Relaxed structures from a DFT study of these cases:
- a Ge dangling bond (backed by two Si and one Ge) with added H near the interface of SiO2 on relaxed Si0.75Ge0.25(001)
- a Ge dangling bond (backed by two Si and one Ge) near the interface of SiO2 on relaxed Si0.75Ge0.25(001)

They can include metastable forms and reference structures, such as a clean host or a free molecule. Learned potentials proposed many of the starting structures, and made any amorphous part.

A periodic cell (Ge24H5O72Si112, net moment 1 μB), relaxed in r2SCAN:
213
Lattice="10.9898 0 0 0 10.9898 0 0.0872 0.6446 30.3031" pbc="T T T"
H 2.736 8.351 0.034
O 10.648 5.246 0.128
O 10.918 0.379 0.299
O 5.287 9.134 0.427
O 3.51 10.964 0.372
Ge 6.609 1.216 0.54
Ge 1.729 7.326 0.541
Si 4.694 4.71 0.701
Si 6.568 6.272 0.715
Si 0.956 1.546 0.826
Si 9.867 10.202 0.78
Si 9.509 4.372 0.886
Si 5.771 8.238 1.72
Si 2.74 0.414 1.79
Si 5.6 2.915 1.938
Si 2.875 5.703 1.881
Si 0.113 8.508 1.921
Si 8.206 0.216 2.048
Si 10.823 2.973 2.187
Si 8.21 5.674 2.249
Si 4.211 7.106 3.225
Si 1.543 9.842 3.229
Si 4.151 1.616 3.261
Si 1.446 4.341 3.262
Si 9.688 7.158 3.315
Si 6.943 9.674 3.269
Si 9.529 1.558 3.484
Si 6.942 4.166 3.465
Ge 5.507 0.123 4.6
Si 2.863 8.469 4.627
Ge 0.07 0.151 4.67
Si 2.801 2.972 4.652
Ge 0.052 5.703 4.662
Ge 5.51 5.655 4.67
Si 8.339 8.46 4.72
Si 8.286 2.917 4.89
Ge 1.457 7.112 6.043
Ge 6.874 1.495 6.131
Ge 1.442 1.597 6.077
Si 4.136 4.299 6.081
Si 9.695 4.331 6.135
Ge 6.944 7.051 6.071
Si 4.165 9.788 6.069
Si 9.683 9.796 6.112
Si 2.809 0.164 7.441
Si 2.81 5.703 7.416
Si 5.544 8.447 7.439
Si 8.319 0.161 7.482
Si 5.498 2.927 7.463
Si 0.07 2.962 7.489
Si 8.299 5.672 7.474
Si 0.048 8.435 7.473
Si 4.155 1.537 8.81
Si 9.669 1.578 8.814
Si 6.929 4.27 8.803
Si 4.163 7.073 8.782
Si 9.621 7.084 8.814
Si 1.445 9.788 8.818
Si 6.932 9.786 8.807
Si 1.499 4.383 8.875
H 2.472 5.041 10.025
Si 2.84 2.895 10.197
Si 8.309 2.929 10.18
Ge 5.512 5.65 10.16
Ge 10.947 5.67 10.194
Si 2.811 8.418 10.182
Si 8.268 8.444 10.177
Ge 0.044 11.16 10.197
Ge 5.545 11.156 10.194
Ge 1.441 1.589 11.623
Ge 6.952 1.582 11.616
Si 4.159 4.271 11.584
Si 9.622 4.264 11.609
Ge 1.418 7.026 11.579
Ge 6.902 7.059 11.58
Si 4.164 9.775 11.576
Si 9.624 9.777 11.557
Si 8.27 5.653 12.943
Si 10.969 8.399 12.894
Si 0.04 2.969 13.008
Si 5.565 3.001 12.971
Si 2.778 5.597 12.971
Si 5.498 8.416 12.975
Si 8.329 11.149 12.971
Si 2.862 11.172 12.951
Si 1.373 9.783 14.142
Si 4.258 1.592 14.3
Si 9.656 1.591 14.331
Si 4.074 7.037 14.302
Si 9.65 6.982 14.283
Si 6.964 9.736 14.287
Si 1.44 4.268 14.431
Si 6.878 4.405 14.371
Si 8.289 3.018 15.635
Si 2.641 8.414 15.558
Si 8.334 8.372 15.648
Ge 0.075 11.14 15.637
Si 2.825 2.821 15.745
Ge 5.675 11.165 15.662
Ge 0.058 5.721 15.809
Ge 5.459 5.811 15.793
Ge 3.745 10.136 16.707
Si 2.009 0.815 16.845
Si 10.114 9.338 16.847
Si 7.108 1.577 17.005
Si 0.875 7.698 16.964
Si 4.196 4.233 17.079
Si 6.884 7.25 17.143
Ge 9.747 4.136 17.182
H 10.757 3.076 17.64
O 8.354 0.962 17.914
O 7.521 6.117 18.118
O 3.263 5.067 18.191
O 6.312 8.396 18.186
H 3.931 9.731 18.158
Si 5.464 2.623 18.271
O 9.724 9.76 18.401
O 1.838 0.671 18.511
O 1.107 7.594 18.616
O 4.337 1.498 18.689
Si 8.727 5.417 18.931
Si 8.834 10.934 19.071
O 0.854 5.109 19.317
Si 2.893 1.505 19.42
O 2.224 2.955 19.392
Si 2.348 4.531 19.419
O 9.747 6.587 19.44
O 6.085 3.137 19.678
Si 0.359 6.61 19.662
Si 6.454 9.063 19.658
O 7.473 10.31 19.687
O 9.715 0.71 20.21
O 5.002 9.59 20.182
O 8.07 4.735 20.256
Si 6.616 4.211 20.742
O 5.528 5.404 20.833
O 6.987 7.99 20.766
O 3.135 1.062 20.943
O 2.957 4.918 20.856
O 3.786 7.382 20.874
O 0.75 6.929 21.191
Si 4.104 5.89 21.405
Si 4.186 8.86 21.387
Si 10.257 11.302 21.689
O 2.863 9.651 21.844
O 9.941 9.727 21.848
O 0.852 0.482 21.96
Si 2.436 11.197 22.115
O 6.763 3.455 22.152
Si 6.732 8.028 22.372
O 5.257 8.68 22.615
Si 0.432 6.647 22.746
O 9.446 1.137 22.813
O 6.854 6.531 22.943
O 4.045 5.853 23.014
O 10.925 5.151 23.123
O 10.113 7.493 23.128
O 7.826 8.918 23.143
Si 9.435 8.933 23.151
O 2.987 0.596 23.581
O 1.749 6.99 23.632
O 4.994 2.235 23.745
Si 6.348 3.094 23.666
Si 9.063 1.838 24.218
Si 3.1 6.327 24.243
O 7.497 2.162 24.282
O 9.917 3.178 24.368
Si 10.04 4.767 24.432
Si 7.041 5.871 24.409
O 6.201 4.486 24.488
O 8.598 5.489 24.549
O 9.908 9.582 24.517
Si 3.935 1.391 24.625
O 2.782 5.032 25.138
O 3.892 7.405 25.151
O 3.016 2.442 25.431
O 9.369 0.919 25.503
O 6.493 6.945 25.503
O 4.66 11.427 25.728
O 10.839 5.179 25.77
Si 10.071 10.499 25.796
O 0.672 10.679 26.015
Si 3.154 3.863 26.172
Si 5.126 7.519 26.202
O 5.224 9.059 26.693
O 4.607 4.049 26.855
Si 4.497 10.47 27.04
O 9.411 9.805 27.104
O 2.913 10.261 27.301
O 2.159 3.895 27.417
Si 10.577 5.134 27.355
Si 1.436 10.864 27.425
O 4.86 6.593 27.503
O 9.082 5.66 27.701
O 1.365 1.429 27.8
O 10.713 3.615 27.951
Si 5.142 5.068 27.988
O 0.669 6.154 28.02
O 6.712 4.711 28.109
Si 1.178 2.952 28.26
O 5.074 11.1 28.436
O 0.623 10.007 28.533
Si 10.054 9.526 28.559
Si 7.952 5.44 28.831
O 10.086 7.981 28.984
O 4.442 4.904 29.441
Si 0.318 6.974 29.378
O 7.376 6.82 29.503
H 7.413 2.395 29.614
O 9.237 10.334 29.692
O 1.55 3.037 29.823
O 8.567 4.491 30.01
Si 5.072 11.233 30.076

A periodic cell (Ge24H5O72Si112, net moment 1 μB), relaxed in r2SCAN:
213
Lattice="10.9898 0 0 0 10.9898 0 0.0872 0.6446 30.3031" pbc="T T T"
H 2.753 8.362 0.024
O 10.69 5.227 0.106
O 10.922 0.397 0.292
O 5.29 9.152 0.426
O 3.522 10.993 0.352
Ge 6.622 1.226 0.533
Ge 1.746 7.338 0.532
Si 4.706 4.72 0.699
Si 6.578 6.289 0.704
Si 0.956 1.57 0.815
Si 9.876 10.216 0.774
Si 9.528 4.385 0.866
Si 5.782 8.254 1.713
Si 2.751 0.453 1.765
Si 5.617 2.928 1.93
Si 2.889 5.717 1.878
Si 0.13 8.524 1.908
Si 8.215 0.226 2.045
Si 10.822 2.985 2.188
Si 8.239 5.696 2.222
Si 4.226 7.125 3.217
Si 1.556 9.882 3.192
Si 4.159 1.636 3.254
Si 1.452 4.355 3.253
Si 9.707 7.174 3.306
Si 6.952 9.685 3.268
Si 6.976 4.18 3.432
Si 9.533 1.567 3.485
Ge 5.512 0.14 4.594
Si 2.802 2.99 4.648
Ge 5.556 5.673 4.637
Si 2.882 8.525 4.585
Ge 0.08 0.157 4.659
Ge 0.066 5.715 4.66
Si 8.354 8.47 4.714
Si 8.285 2.929 4.883
Si 4.188 4.312 6.036
Ge 1.464 7.193 5.98
Ge 6.871 1.509 6.134
Ge 1.452 1.596 6.068
Si 9.695 4.337 6.124
Ge 6.966 7.062 6.073
Si 4.173 9.81 6.07
Si 9.689 9.802 6.112
Si 3.005 5.918 7.224
Si 2.816 0.178 7.45
Si 5.569 8.473 7.431
Si 5.495 2.941 7.471
Si 10.981 2.887 7.456
Si 8.313 5.674 7.481
Si 0.06 8.446 7.474
Si 8.3 11.136 7.478
H 2.03 5.042 8.138
Si 9.63 1.543 8.82
Si 4.143 1.567 8.827
Si 6.93 4.276 8.809
Si 4.215 7.13 8.8
Si 9.658 7.069 8.819
Si 1.451 9.795 8.822
Si 6.937 9.782 8.818
Si 1.147 3.988 9.123
Si 8.302 2.929 10.186
Ge 5.513 5.653 10.165
Si 2.813 8.428 10.188
Si 8.283 8.43 10.177
Ge 0.043 11.156 10.207
Ge 5.536 11.159 10.195
Si 2.813 2.88 10.256
Ge 10.937 5.648 10.263
Ge 6.942 1.581 11.622
Si 4.144 4.289 11.589
Si 9.597 4.251 11.646
Ge 1.441 7.018 11.589
Ge 6.907 7.053 11.589
Si 4.168 9.768 11.591
Si 9.629 9.764 11.563
Ge 1.448 1.547 11.669
Si 10.965 8.374 12.899
Si 5.538 2.994 12.972
Si 11.024 2.951 13.017
Si 2.778 5.594 12.995
Si 8.239 5.634 12.971
Si 5.501 8.407 12.981
Si 2.856 11.125 12.987
Si 8.326 11.141 12.973
Si 1.368 9.743 14.166
Si 4.245 1.574 14.308
Si 9.65 1.577 14.342
Si 4.077 7.031 14.318
Si 9.64 6.961 14.291
Si 6.965 9.727 14.293
Si 1.43 4.253 14.44
Si 6.847 4.389 14.39
Si 8.275 3.002 15.639
Si 2.639 8.39 15.584
Ge 0.068 11.119 15.643
Si 8.332 8.36 15.655
Ge 5.673 11.154 15.668
Si 2.816 2.807 15.752
Ge 0.05 5.707 15.816
Ge 5.447 5.798 15.813
Ge 3.741 10.125 16.714
Si 2.002 0.8 16.849
Si 10.111 9.321 16.861
Si 7.101 1.565 17.015
Si 0.871 7.678 16.979
Si 4.183 4.22 17.09
Ge 9.735 4.122 17.185
Si 6.878 7.241 17.15
H 10.741 3.059 17.643
O 8.351 0.954 17.921
O 7.514 6.109 18.125
O 3.243 5.049 18.199
O 6.309 8.39 18.194
H 3.931 9.729 18.167
Si 5.453 2.609 18.278
O 9.718 9.749 18.413
O 1.828 0.657 18.514
O 1.102 7.572 18.629
O 4.325 1.485 18.692
Si 8.719 5.404 18.934
Si 8.83 10.926 19.079
O 0.838 5.087 19.331
Si 2.883 1.488 19.426
O 2.212 2.937 19.41
Si 2.334 4.513 19.43
O 9.737 6.573 19.448
O 6.071 3.121 19.688
Si 0.348 6.591 19.672
Si 6.45 9.059 19.665
O 7.467 10.307 19.695
O 9.71 0.703 20.218
O 4.997 9.586 20.189
O 8.062 4.718 20.257
Si 6.607 4.2 20.744
O 5.521 5.394 20.831
O 6.984 7.987 20.773
O 3.127 1.041 20.946
O 2.948 4.909 20.863
O 3.782 7.374 20.865
O 0.744 6.914 21.198
Si 4.098 5.884 21.401
Si 4.18 8.849 21.389
Si 10.249 11.294 21.698
O 2.854 9.634 21.851
O 9.924 9.721 21.856
O 0.844 0.466 21.97
Si 2.428 11.18 22.121
O 6.758 3.45 22.156
Si 6.725 8.021 22.378
O 5.248 8.669 22.619
Si 0.416 6.628 22.749
O 9.443 1.138 22.82
O 6.848 6.521 22.943
O 4.041 5.858 23.01
O 10.901 5.131 23.114
O 10.097 7.477 23.124
O 7.816 8.909 23.158
Si 9.426 8.921 23.157
O 2.982 0.583 23.585
O 1.73 6.966 23.64
O 4.981 2.231 23.739
Si 6.338 3.088 23.667
Si 9.051 1.828 24.227
Si 3.092 6.317 24.241
O 7.485 2.156 24.285
O 9.907 3.166 24.398
Si 10.025 4.757 24.432
Si 7.027 5.862 24.41
O 6.184 4.48 24.489
O 9.917 9.563 24.52
Si 3.933 1.38 24.623
O 8.582 5.475 24.554
O 2.795 5.011 25.126
O 3.873 7.4 25.152
O 3.017 2.422 25.444
O 9.345 0.895 25.504
O 6.477 6.939 25.5
O 4.673 11.417 25.717
O 10.837 5.196 25.753
Si 10.067 10.486 25.797
O 0.665 10.687 26.015
Si 3.158 3.85 26.171
Si 5.11 7.513 26.2
O 5.208 9.051 26.696
O 4.608 4.034 26.863
Si 4.498 10.473 27.036
O 9.415 9.784 27.106
Si 10.577 5.16 27.339
O 2.912 10.292 27.301
O 2.152 3.901 27.407
Si 1.429 10.879 27.425
O 4.845 6.584 27.498
O 9.083 5.691 27.685
O 1.336 1.442 27.803
O 10.704 3.642 27.938
Si 5.143 5.064 27.986
O 0.674 6.183 27.994
O 6.718 4.723 28.097
Si 1.163 2.97 28.251
O 5.088 11.103 28.427
O 0.626 10.009 28.531
Si 10.058 9.525 28.564
Si 7.955 5.46 28.816
O 10.092 7.986 29.011
O 4.452 4.903 29.443
Si 0.338 6.98 29.37
O 7.373 6.838 29.487
H 7.432 2.41 29.613
O 9.242 10.347 29.688
O 1.535 3.067 29.812
O 8.578 4.513 29.992
Si 5.084 11.248 30.065

A periodic cell (Ge24H5O72Si112, charge +1), relaxed in r2SCAN:
213
Lattice="10.9898 0 0 0 10.9898 0 0.0872 0.6446 30.3031" pbc="T T T"
H 2.748 8.358 0.029
O 10.666 5.249 0.137
O 10.917 0.38 0.299
O 5.285 9.146 0.43
O 3.518 10.98 0.359
Ge 6.616 1.217 0.527
Ge 1.737 7.33 0.519
Si 4.697 4.711 0.688
Si 6.572 6.276 0.699
Si 0.951 1.556 0.809
Si 9.867 10.2 0.766
Si 9.514 4.377 0.874
Si 5.782 8.243 1.706
Si 2.744 0.436 1.765
Si 5.607 2.918 1.922
Si 2.881 5.711 1.867
Si 0.123 8.507 1.901
Si 8.209 0.216 2.037
Si 10.819 2.974 2.182
Si 8.217 5.682 2.237
Si 4.158 1.622 3.248
Si 1.451 4.344 3.24
Si 4.219 7.114 3.209
Si 1.546 9.861 3.193
Si 9.7 7.161 3.304
Si 6.952 9.676 3.262
Si 6.95 4.167 3.443
Si 9.528 1.555 3.477
Ge 5.514 0.13 4.587
Si 2.793 2.973 4.634
Ge 0.062 5.696 4.648
Ge 5.533 5.67 4.648
Si 2.884 8.511 4.584
Ge 0.071 0.141 4.652
Si 8.351 8.461 4.709
Si 8.28 2.916 4.876
Si 4.178 4.267 6.048
Ge 1.452 7.174 5.981
Ge 6.875 1.496 6.128
Ge 1.452 1.575 6.055
Si 9.682 4.334 6.116
Ge 6.964 7.054 6.067
Si 4.173 9.805 6.062
Si 9.69 9.79 6.111
Si 3.028 5.911 7.231
Si 2.815 0.169 7.445
Si 10.992 2.889 7.432
Si 5.576 8.474 7.419
Si 5.509 2.922 7.479
Si 8.308 5.669 7.48
Si 0.061 8.437 7.481
Si 8.31 11.137 7.475
H 1.974 5.178 8.186
Si 9.64 1.543 8.83
Si 4.146 1.551 8.822
Si 6.936 4.271 8.81
Si 4.231 7.132 8.82
Si 9.653 7.058 8.821
Si 1.451 9.794 8.821
Si 6.942 9.786 8.819
Si 1.209 4.061 9.041
Si 2.835 2.897 10.241
Si 8.303 2.923 10.194
Ge 5.53 5.651 10.176
Si 2.812 8.432 10.192
Si 8.286 8.43 10.181
Ge 0.046 11.152 10.21
Ge 5.541 11.158 10.201
Ge 10.938 5.647 10.272
Ge 6.944 1.578 11.629
Si 4.149 4.302 11.598
Ge 1.447 7.019 11.598
Ge 6.912 7.062 11.598
Si 4.169 9.775 11.593
Si 9.627 9.769 11.569
Ge 1.435 1.571 11.657
Si 9.594 4.244 11.659
Si 10.969 8.383 12.901
Si 5.546 3 12.974
Si 11.024 2.957 13.037
Si 2.781 5.6 13.007
Si 8.251 5.647 12.976
Si 5.501 8.414 12.989
Si 8.327 11.144 12.982
Si 2.857 11.156 12.974
Si 1.37 9.766 14.158
Si 4.248 1.588 14.311
Si 4.081 7.04 14.325
Si 9.651 6.971 14.299
Si 6.965 9.734 14.3
Si 9.648 1.58 14.354
Si 6.856 4.398 14.39
Si 1.435 4.262 14.452
Si 8.279 3.013 15.648
Si 2.641 8.408 15.578
Ge 0.071 11.126 15.65
Si 8.334 8.366 15.658
Ge 5.674 11.164 15.67
Si 2.822 2.816 15.76
Ge 0.054 5.713 15.828
Ge 5.454 5.805 15.816
Ge 3.745 10.136 16.717
Si 2.005 0.81 16.856
Si 10.111 9.329 16.864
Si 7.104 1.573 17.02
Si 0.874 7.691 16.98
Si 4.191 4.229 17.099
Ge 9.739 4.129 17.199
Si 6.883 7.247 17.157
H 10.749 3.06 17.636
O 8.357 0.952 17.908
O 7.52 6.11 18.12
O 3.25 5.067 18.193
O 6.313 8.398 18.189
H 3.938 9.732 18.166
Si 5.459 2.614 18.29
O 9.718 9.753 18.412
O 1.831 0.664 18.515
O 1.108 7.588 18.624
O 4.328 1.491 18.693
Si 8.722 5.416 18.947
Si 8.83 10.932 19.081
O 0.844 5.104 19.319
Si 2.884 1.5 19.429
O 2.218 2.951 19.382
Si 2.338 4.527 19.426
O 9.744 6.589 19.44
O 6.091 3.126 19.689
Si 0.355 6.607 19.673
Si 6.449 9.065 19.666
O 7.463 10.315 19.687
O 9.711 0.712 20.212
O 4.993 9.587 20.18
O 8.067 4.733 20.266
Si 6.613 4.206 20.755
O 5.522 5.394 20.83
O 6.985 7.991 20.768
O 3.123 1.062 20.95
O 2.952 4.911 20.859
O 3.783 7.376 20.867
O 0.751 6.928 21.196
Si 4.1 5.887 21.405
Si 4.178 8.854 21.386
Si 10.248 11.299 21.694
O 2.853 9.645 21.839
O 9.925 9.724 21.842
O 0.843 0.475 21.964
Si 2.426 11.188 22.12
O 6.763 3.452 22.162
Si 6.726 8.025 22.376
O 5.249 8.676 22.613
O 9.434 1.133 22.816
Si 0.427 6.644 22.751
O 6.846 6.526 22.941
O 4.041 5.854 23.012
O 10.918 5.146 23.114
O 10.105 7.489 23.125
Si 9.428 8.93 23.149
O 7.819 8.914 23.15
O 2.982 0.585 23.583
O 1.742 6.985 23.637
O 4.989 2.23 23.746
Si 6.343 3.089 23.675
Si 9.058 1.834 24.224
Si 3.096 6.324 24.242
O 7.493 2.162 24.296
O 9.918 3.171 24.37
Si 10.034 4.761 24.422
Si 7.036 5.865 24.408
O 6.191 4.484 24.492
O 8.592 5.48 24.544
O 9.915 9.583 24.508
Si 3.93 1.384 24.622
O 2.784 5.025 25.133
O 3.888 7.4 25.153
O 3.01 2.431 25.433
O 9.369 0.914 25.507
O 6.492 6.941 25.504
O 4.657 11.419 25.724
O 10.837 5.184 25.757
Si 10.073 10.495 25.79
O 0.674 10.675 26.018
Si 3.151 3.854 26.165
Si 5.124 7.514 26.199
O 5.222 9.052 26.698
O 4.602 4.037 26.856
Si 4.496 10.465 27.034
O 9.413 9.791 27.097
Si 10.573 5.133 27.338
O 2.915 10.263 27.315
O 2.152 3.893 27.409
Si 1.435 10.861 27.427
O 4.859 6.587 27.502
O 9.079 5.665 27.691
O 1.357 1.424 27.812
O 10.702 3.615 27.937
Si 5.138 5.062 27.98
O 0.665 6.15 28.014
O 6.708 4.705 28.114
Si 1.168 2.953 28.246
O 5.085 11.099 28.429
O 0.622 10.001 28.536
Si 10.053 9.519 28.551
Si 7.951 5.441 28.817
O 10.083 7.978 28.995
O 4.438 4.901 29.438
Si 0.319 6.97 29.368
O 7.379 6.823 29.494
H 7.431 2.405 29.613
O 9.234 10.331 29.686
O 1.532 3.055 29.813
O 8.573 4.499 30.003
Si 5.078 11.239 30.06

A periodic cell (Ge24H5O72Si112, charge +1), relaxed in r2SCAN:
213
Lattice="10.9898 0 0 0 10.9898 0 0.0872 0.6446 30.3031" pbc="T T T"
H 2.741 8.344 0.021
O 10.649 5.244 0.125
O 10.918 0.371 0.288
O 5.287 9.128 0.418
O 3.511 10.956 0.366
Ge 6.61 1.206 0.52
Ge 1.732 7.317 0.517
Si 4.693 4.699 0.681
Si 6.569 6.262 0.695
Si 0.955 1.537 0.813
Si 9.866 10.191 0.756
Si 9.509 4.364 0.872
Si 5.774 8.227 1.7
Si 2.738 0.403 1.778
Si 5.6 2.904 1.916
Si 2.878 5.694 1.86
Si 0.114 8.495 1.895
Si 8.206 0.204 2.024
Si 10.823 2.965 2.174
Si 8.207 5.664 2.236
Si 4.154 1.607 3.243
Si 1.453 4.331 3.24
Si 4.215 7.092 3.208
Si 6.949 9.662 3.248
Si 1.542 9.821 3.209
Si 9.693 7.148 3.294
Si 6.935 4.154 3.444
Si 9.529 1.542 3.46
Ge 0.07 0.133 4.642
Ge 5.509 0.109 4.575
Si 2.806 2.964 4.633
Ge 0.062 5.695 4.637
Si 2.863 8.447 4.607
Ge 5.51 5.643 4.656
Si 8.344 8.451 4.7
Si 8.281 2.902 4.859
Ge 1.444 1.576 6.041
Ge 1.462 7.095 6.037
Si 4.168 9.771 6.038
Ge 6.877 1.479 6.105
Si 4.136 4.292 6.071
Si 9.697 4.313 6.088
Ge 6.952 7.039 6.051
Si 9.687 9.784 6.094
Si 0.059 2.939 7.44
Si 5.507 2.916 7.435
Si 2.798 5.673 7.428
Si 8.333 5.668 7.441
Si 5.546 8.434 7.411
Si 2.812 11.134 7.404
Si 0.058 8.428 7.456
Si 8.318 11.137 7.462
Si 4.159 1.519 8.765
Si 9.673 1.564 8.789
Si 1.44 4.296 8.782
Si 6.965 4.256 8.752
Si 4.155 7.071 8.76
Si 9.662 7.058 8.806
Si 1.453 9.783 8.801
Si 6.936 9.765 8.785
Si 2.785 2.878 10.1
Ge 5.586 5.695 10.089
Si 8.328 2.928 10.159
Ge 11.01 5.625 10.175
Si 2.834 8.433 10.174
Si 8.291 8.434 10.156
Ge 0.055 11.165 10.182
Ge 5.552 11.15 10.168
Si 4.378 4.075 11.319
Si 9.618 9.796 11.54
Ge 1.453 1.597 11.615
Ge 6.975 1.565 11.586
Si 9.638 4.268 11.592
Ge 1.381 7.087 11.555
Ge 6.926 7.071 11.582
Si 4.173 9.79 11.568
H 3.375 4.905 12.232
Si 8.286 5.656 12.933
Si 10.939 8.43 12.895
Si 2.857 11.175 12.94
Si 5.599 2.966 12.97
Si 11.024 2.969 12.998
Si 5.51 8.437 12.959
Si 8.334 11.154 12.967
Si 2.55 5.836 13.223
Si 1.37 9.795 14.141
Si 4.236 1.598 14.29
Si 9.653 1.599 14.333
Si 9.639 6.995 14.288
Si 6.965 9.75 14.287
Si 6.883 4.42 14.356
Si 4.12 7.105 14.366
Si 1.367 4.25 14.504
Si 8.28 3.027 15.635
Si 2.631 8.452 15.588
Ge 0.073 11.15 15.639
Si 8.327 8.387 15.652
Ge 5.671 11.184 15.653
Si 2.83 2.836 15.757
Ge 5.477 5.807 15.811
Ge 10.999 5.742 15.854
Ge 3.748 10.174 16.722
Si 2 0.835 16.854
Si 10.106 9.354 16.854
Si 7.1 1.587 17.007
Si 0.867 7.715 16.986
Si 4.197 4.245 17.096
Ge 9.715 4.138 17.216
Si 6.889 7.265 17.159
H 10.746 3.083 17.633
O 8.351 0.968 17.898
O 7.522 6.13 18.127
O 3.257 5.092 18.183
O 6.304 8.411 18.185
H 3.945 9.761 18.168
Si 5.462 2.628 18.287
O 9.711 9.772 18.401
O 1.831 0.686 18.512
O 1.101 7.619 18.629
O 4.33 1.51 18.699
Si 8.716 5.436 18.964
Si 8.822 10.949 19.074
O 0.848 5.13 19.299
Si 2.882 1.523 19.429
O 2.22 2.975 19.361
Si 2.341 4.551 19.415
O 9.745 6.606 19.444
O 6.111 3.147 19.672
Si 0.357 6.627 19.675
Si 6.442 9.078 19.664
O 7.454 10.331 19.675
O 9.704 0.726 20.204
O 4.986 9.599 20.176
O 8.064 4.761 20.285
Si 6.609 4.219 20.76
O 5.513 5.402 20.828
O 6.981 8.005 20.765
O 3.11 1.086 20.95
O 2.947 4.927 20.85
O 3.78 7.389 20.869
O 0.757 6.934 21.198
Si 4.094 5.899 21.407
Si 4.174 8.868 21.386
Si 10.239 11.304 21.688
O 2.849 9.662 21.829
O 9.917 9.728 21.824
O 0.833 0.483 21.959
Si 2.417 11.203 22.119
O 6.749 3.451 22.157
Si 6.723 8.036 22.375
O 5.248 8.691 22.61
O 9.418 1.131 22.807
Si 0.428 6.653 22.755
O 6.842 6.535 22.935
O 4.033 5.859 23.013
O 10.923 5.154 23.116
O 10.103 7.498 23.116
O 7.819 8.922 23.147
Si 9.428 8.939 23.14
O 2.975 0.595 23.581
O 1.742 6.999 23.641
O 4.978 2.24 23.746
Si 6.335 3.094 23.676
Si 9.048 1.835 24.216
Si 3.093 6.331 24.248
O 7.482 2.161 24.29
O 9.906 3.174 24.344
Si 10.033 4.762 24.42
Si 7.038 5.874 24.403
O 6.193 4.493 24.486
O 8.595 5.491 24.535
O 9.925 9.601 24.489
Si 3.922 1.391 24.625
O 2.774 5.032 25.135
O 3.892 7.405 25.152
O 3 2.439 25.429
O 9.365 0.92 25.499
O 6.496 6.95 25.496
O 4.652 11.425 25.722
O 10.835 5.163 25.759
Si 10.076 10.502 25.782
O 0.674 10.687 26.008
Si 3.147 3.86 26.166
Si 5.129 7.519 26.199
O 5.229 9.057 26.691
O 4.605 4.044 26.84
Si 4.494 10.465 27.032
O 9.415 9.79 27.081
Si 10.576 5.119 27.343
O 2.913 10.25 27.298
O 2.159 3.894 27.418
Si 1.438 10.859 27.42
O 4.867 6.587 27.498
O 9.081 5.647 27.689
O 1.376 1.421 27.807
O 10.713 3.602 27.946
Si 5.141 5.059 27.973
O 0.667 6.141 28.009
O 6.71 4.696 28.102
Si 1.182 2.946 28.255
O 5.073 11.098 28.427
Si 10.053 9.515 28.538
O 0.621 9.998 28.522
Si 7.952 5.427 28.816
O 10.083 7.972 28.973
O 4.439 4.893 29.426
Si 0.314 6.964 29.362
O 7.379 6.809 29.49
H 7.417 2.388 29.599
O 9.234 10.325 29.672
O 1.551 3.036 29.82
O 8.568 4.481 30
Si 5.071 11.226 30.062
